Relaxed structures: Pnma SrHfO3(001) on Pnma LaYO3(100)

1 cell of SrHfO3(001) on 1 of LaYO3(100), with [100] along [001]; the film is strained by +4.2% and +1.5% in the plane and −2.0% along its normal. The learned potential PET-MAD placed the film on the substrate, for up to three pairs of terminations. DFT then relaxed up to 6 Å on each side of the interface, with the rest of the substrate held and the rest of the film rigid, and the same atoms of each slab alone.

The interface (14 Hf, 12 La, 78 O, 14 Sr and 12 Y atoms), relaxed in r2SCAN+rVV10:
130
Lattice="5.8676 0 0 0 8.4871 0 0 0 50.4" pbc="T T F"
O 5.118 0.135 6.832
O 5.119 4.106 6.834
O 2.282 2.12 7.299
La 5.817 6.365 7.483
Y 3.102 0.098 7.692
Y 3.101 4.144 7.694
La 0.062 2.122 7.786
O 3.574 6.364 7.904
O 1.266 4.877 8.856
O 1.265 7.856 8.853
O 4.008 0.545 9.565
O 4.009 3.692 9.565
O 0.772 2.121 10.243
La 2.799 6.365 10.328
Y 0.029 0.01 10.647
Y 0.031 4.232 10.648
O 5.147 6.366 10.948
La 3.021 2.121 11.008
O 1.808 4.83 11.851
O 1.808 7.901 11.851
O 4.741 0.587 12.532
O 4.741 3.657 12.532
O 2.17 2.122 13.347
La 0.093 6.365 13.408
Y 2.934 0 13.71
Y 2.934 4.244 13.71
La 5.774 2.122 14.012
O 3.697 6.365 14.074
O 1.126 4.83 14.889
O 1.126 7.901 14.889
O 4.06 0.587 15.569
O 4.06 3.657 15.569
O 0.764 2.122 16.384
La 2.841 6.365 16.446
Y 0 0 16.748
Y 0 4.244 16.748
La 3.027 2.122 17.05
O 5.104 6.365 17.111
O 1.808 4.83 17.926
O 1.808 7.901 17.926
O 4.741 0.587 18.607
O 4.741 3.657 18.607
O 2.165 2.121 19.448
La 0.091 6.365 19.499
Y 2.933 0 19.779
Y 2.933 4.244 19.779
La 5.752 2.122 20.111
O 3.697 6.365 20.185
O 1.147 4.834 20.981
O 1.149 7.892 20.982
O 4.103 0.605 21.588
O 4.101 3.64 21.589
La 2.872 6.364 22.544
O 0.712 2.121 22.559
Y 5.85 4.269 22.819
Y 5.85 8.46 22.819
La 3.023 2.122 23.085
O 5.123 6.364 23.135
O 1.861 4.677 23.991
O 1.86 8.05 23.992
O 4.529 0.485 24.553
O 4.528 3.756 24.553
O 2.481 2.12 25.616
Hf 2.929 4.263 25.722
Sr 0.038 6.366 25.663
Hf 2.929 8.467 25.722
Sr 5.792 2.121 25.943
O 3.246 6.364 25.96
O 1.17 4.305 26.862
O 1.17 8.423 26.863
O 4.128 0.293 27.393
O 4.128 3.947 27.393
O 5.657 6.364 28.29
Sr 2.763 2.121 28.51
Hf 5.832 4.287 28.541
Hf 5.831 8.442 28.542
Sr 3.058 6.364 28.563
O 0.142 2.12 28.742
O 1.644 4.513 29.752
O 1.643 8.214 29.753
O 4.578 4.534 30.171
O 4.577 8.194 30.17
O 2.992 2.121 31.037
Sr 0.144 6.364 31.321
Sr 5.671 2.12 31.432
Hf 2.908 4.241 31.376
Hf 2.908 8.486 31.377
O 2.824 6.364 31.715
O 1.238 0.291 32.582
O 1.238 3.95 32.582
O 4.172 0.291 32.993
O 4.172 3.949 32.993
O 5.756 6.364 33.86
Sr 2.738 2.12 34.144
Hf 5.842 4.241 34.199
Hf 5.842 8.486 34.199
Sr 3.079 6.364 34.254
O 0.059 2.12 34.538
O 1.644 4.535 35.404
O 1.645 8.192 35.405
O 4.578 4.534 35.816
O 4.577 8.194 35.815
O 2.992 2.121 36.682
Hf 2.908 4.241 37.021
Sr 0.144 6.364 36.967
Hf 2.908 8.486 37.022
Sr 5.671 2.12 37.077
O 2.824 6.364 37.36
O 1.238 0.291 38.228
O 1.238 3.95 38.227
O 4.172 0.291 38.639
O 4.172 3.949 38.638
O 5.739 6.366 39.572
Sr 2.712 2.121 39.76
Hf 5.809 0.017 39.876
Hf 5.809 4.223 39.876
Sr 3.091 6.363 39.867
O 0.097 2.122 40.167
O 1.814 4.418 40.846
O 1.814 8.308 40.845
O 4.718 4.395 41.587
O 4.717 8.334 41.587
O 3.075 2.122 42.502
Hf 2.726 4.264 42.557
Hf 2.725 8.466 42.557
Sr 5.777 2.124 42.735
Sr 0.013 6.368 42.833
O 3.006 6.365 42.756
O 1.091 0.057 43.571
O 1.09 4.188 43.569

The strained slab of Pnma SrHfO3(001) alone (14 Hf, 42 O and 14 Sr atoms), relaxed in r2SCAN+rVV10:
70
Lattice="5.8676 0 0 0 8.4871 0 0 0 32" pbc="T T F"
O 4.672 4.293 6.619
O 4.672 8.434 6.619
Sr 5.784 2.12 7.347
O 2.778 2.12 7.471
Sr 0.003 6.364 7.467
Hf 3.056 0.018 7.655
Hf 3.056 4.222 7.655
O 2.735 6.364 7.725
O 1.066 0.138 8.591
O 1.066 4.102 8.591
O 3.977 0.162 9.356
O 3.976 4.078 9.356
O 5.713 6.363 10.039
Sr 2.695 2.12 10.338
Hf 5.852 4.257 10.321
Hf 5.852 8.47 10.321
Sr 3.082 6.364 10.442
O 0.048 2.12 10.603
O 1.632 4.494 11.542
O 1.631 8.232 11.543
O 4.578 4.533 11.974
O 4.577 8.193 11.973
O 2.992 2.12 12.84
Sr 0.144 6.363 13.124
Sr 5.671 2.119 13.235
Hf 2.908 4.24 13.179
Hf 2.908 8.485 13.18
O 2.824 6.363 13.518
O 1.238 0.291 14.386
O 1.238 3.949 14.385
O 4.172 0.29 14.796
O 4.172 3.948 14.796
O 5.756 6.363 15.663
Sr 2.738 2.119 15.947
Hf 5.842 4.241 16.002
Hf 5.842 8.485 16.002
Sr 3.079 6.363 16.057
O 0.059 2.12 16.341
O 1.644 4.534 17.207
O 1.645 8.191 17.208
O 4.578 4.533 17.619
O 4.577 8.193 17.618
O 2.992 2.12 18.486
Hf 2.908 4.24 18.824
Sr 0.144 6.363 18.77
Hf 2.908 8.485 18.825
Sr 5.671 2.119 18.88
O 2.824 6.363 19.163
O 1.238 0.291 20.031
O 1.238 3.949 20.03
O 4.172 0.29 20.442
O 4.172 3.948 20.442
O 5.739 6.365 21.375
Sr 2.712 2.121 21.563
Hf 5.809 0.016 21.679
Hf 5.809 4.223 21.679
Sr 3.091 6.363 21.67
O 0.097 2.121 21.97
O 1.814 4.417 22.649
O 1.814 8.307 22.648
O 4.718 4.394 23.39
O 4.717 8.333 23.39
O 3.075 2.122 24.305
Hf 2.726 4.263 24.36
Hf 2.725 8.465 24.36
Sr 5.777 2.123 24.538
Sr 0.013 6.368 24.636
O 3.006 6.365 24.559
O 1.091 0.056 25.374
O 1.09 4.187 25.372

The interface (14 Hf, 12 La, 78 O, 14 Sr and 12 Y atoms), relaxed in r2SCAN+rVV10:
130
Lattice="5.8676 0 0 0 8.4871 0 0 0 50.4" pbc="T T F"
O 5.118 0.135 6.751
O 5.119 4.106 6.754
O 2.282 2.12 7.219
La 5.817 6.365 7.402
Y 3.102 0.098 7.612
Y 3.101 4.144 7.614
La 0.062 2.122 7.706
O 3.574 6.364 7.823
O 1.266 4.877 8.776
O 1.265 7.856 8.772
O 4.008 0.545 9.485
O 4.009 3.692 9.484
O 0.772 2.121 10.163
La 2.799 6.365 10.248
Y 0.029 0.01 10.567
Y 0.031 4.232 10.568
La 3.021 2.121 10.928
O 5.147 6.366 10.868
O 1.808 4.83 11.771
O 1.808 7.901 11.771
O 4.741 0.587 12.452
O 4.741 3.657 12.452
O 2.17 2.122 13.266
La 0.093 6.365 13.328
Y 2.934 0 13.63
Y 2.934 4.244 13.63
La 5.774 2.122 13.932
O 3.697 6.365 13.994
O 1.126 4.83 14.808
O 1.126 7.901 14.808
O 4.06 0.587 15.489
O 4.06 3.657 15.489
O 0.764 2.122 16.304
La 2.841 6.365 16.365
Y 0 0 16.667
Y 0 4.244 16.667
La 3.027 2.122 16.97
O 5.104 6.365 17.031
O 1.808 4.83 17.845
O 1.808 7.901 17.845
O 4.741 0.587 18.526
O 4.741 3.657 18.526
O 2.17 2.122 19.364
La 0.09 6.365 19.418
Y 2.934 4.247 19.704
Y 2.934 8.483 19.704
La 5.757 2.122 20.019
O 3.696 6.365 20.137
O 1.137 4.825 20.883
O 1.137 7.904 20.883
O 4.101 0.614 21.508
O 4.101 3.628 21.509
O 0.718 2.121 22.485
La 2.892 6.364 22.509
Y 5.858 4.262 22.718
Y 5.858 8.467 22.718
La 3.033 2.121 23.011
O 5.156 6.364 23.043
O 1.882 4.602 23.879
O 1.881 8.126 23.879
O 4.549 0.488 24.473
O 4.549 3.753 24.473
Sr 5.833 6.364 25.544
Hf 2.944 4.281 25.639
Hf 2.944 8.446 25.639
O 2.539 2.12 25.661
O 3.28 6.364 25.695
Sr 0.019 2.121 25.779
O 1.194 4.506 26.781
O 1.193 8.222 26.781
O 4.14 0.058 27.319
O 4.14 4.182 27.319
O 0.112 2.12 28.279
Sr 2.882 6.363 28.409
Hf 0.007 0.003 28.472
Sr 3.039 2.12 28.508
Hf 0.006 4.237 28.472
O 5.778 6.363 28.71
O 1.703 0.173 29.661
O 1.702 4.067 29.662
O 4.623 0.29 30.094
O 4.623 3.95 30.093
O 3.038 6.364 30.961
Sr 0.19 2.12 31.245
Hf 2.953 4.242 31.3
Hf 2.954 8.484 31.299
Sr 5.717 6.363 31.355
O 2.87 2.12 31.638
O 1.284 4.535 32.506
O 1.284 8.193 32.505
O 4.218 4.534 32.917
O 4.218 8.192 32.917
O 5.802 2.12 33.784
Hf 0.02 4.242 34.123
Sr 2.784 6.363 34.067
Hf 0.02 8.485 34.123
Sr 3.125 2.12 34.177
O 0.105 6.364 34.461
O 1.69 0.291 35.327
O 1.69 3.948 35.328
O 4.623 0.29 35.739
O 4.623 3.95 35.739
O 3.038 6.364 36.606
Sr 0.19 2.12 36.89
Hf 2.953 4.242 36.945
Hf 2.954 8.484 36.945
Sr 5.717 6.363 37
O 2.87 2.12 37.283
O 1.284 4.535 38.151
O 1.284 8.193 38.15
O 4.218 4.534 38.562
O 4.218 8.192 38.562
O 0.046 2.141 39.462
Sr 3.025 2.095 39.804
Hf 5.852 4.247 39.791
Sr 2.821 6.367 39.756
Hf 0.04 8.473 39.779
O 0.06 6.372 40.088
O 1.845 4.109 40.797
O 4.346 0.399 41.061
O 1.419 0.139 41.299
O 4.732 4.037 41.518
O 3.075 6.381 42.428
Hf 2.746 4.222 42.519
Hf 3.258 0.061 42.609
Sr 0.1 2.09 42.694
Sr 5.838 6.334 42.658
O 2.869 2.127 42.784
O 1.108 4.343 43.52
O 4.88 8.45 43.655

The strained slab of Pnma SrHfO3(001) alone (14 Hf, 42 O and 14 Sr atoms), relaxed in r2SCAN+rVV10:
70
Lattice="5.8676 0 0 0 8.4871 0 0 0 32" pbc="T T F"
O 1.077 8.475 6.506
O 4.775 4.145 6.554
O 3.064 6.363 7.402
Sr 5.794 6.379 7.393
Sr 0.053 2.112 7.45
Hf 2.703 8.43 7.534
Hf 3.151 4.237 7.57
O 2.842 2.114 7.657
O 1.17 4.447 8.558
O 4.628 8.433 8.688
O 1.725 8.228 9.17
O 4.057 4.323 9.285
O 0.025 2.132 10.023
Hf 0.018 0.011 10.322
Sr 3.026 2.089 10.342
Hf 0.038 4.214 10.289
Sr 2.839 6.282 10.294
O 5.854 6.368 10.562
O 1.708 4.041 11.475
O 1.599 0.348 11.659
O 4.62 0.289 11.933
O 4.62 3.948 11.932
O 3.034 6.362 12.799
Sr 0.187 2.118 13.083
Hf 2.95 4.24 13.139
Hf 2.951 8.483 13.138
Sr 5.714 6.362 13.194
O 2.867 2.119 13.477
O 1.281 4.533 14.344
O 1.28 8.191 14.343
O 4.215 4.533 14.755
O 4.215 8.191 14.755
O 5.799 2.119 15.622
Sr 2.781 6.362 15.906
Sr 3.122 2.118 16.016
Hf 0.017 4.24 15.961
Hf 0.017 8.483 15.961
O 0.102 6.362 16.3
O 1.687 0.29 17.166
O 1.687 3.947 17.167
O 4.62 0.289 17.578
O 4.62 3.948 17.577
O 3.034 6.362 18.444
Sr 0.187 2.118 18.728
Hf 2.95 4.24 18.784
Sr 5.714 6.362 18.839
Hf 2.951 8.483 18.783
O 2.867 2.119 19.122
O 1.281 4.533 19.989
O 1.28 8.191 19.989
O 4.215 4.533 20.401
O 4.215 8.191 20.4
O 0.043 2.139 21.301
Sr 3.022 2.094 21.643
Hf 5.849 4.246 21.629
Sr 2.818 6.365 21.594
Hf 0.037 8.471 21.617
O 0.057 6.371 21.927
O 1.842 4.108 22.636
O 4.343 0.398 22.899
O 1.416 0.138 23.137
O 4.729 4.036 23.356
O 3.072 6.38 24.267
Hf 3.255 0.059 24.447
Hf 2.743 4.22 24.358
Sr 0.097 2.088 24.533
Sr 5.835 6.332 24.496
O 2.866 2.126 24.623
O 1.105 4.342 25.359
O 4.877 8.448 25.493
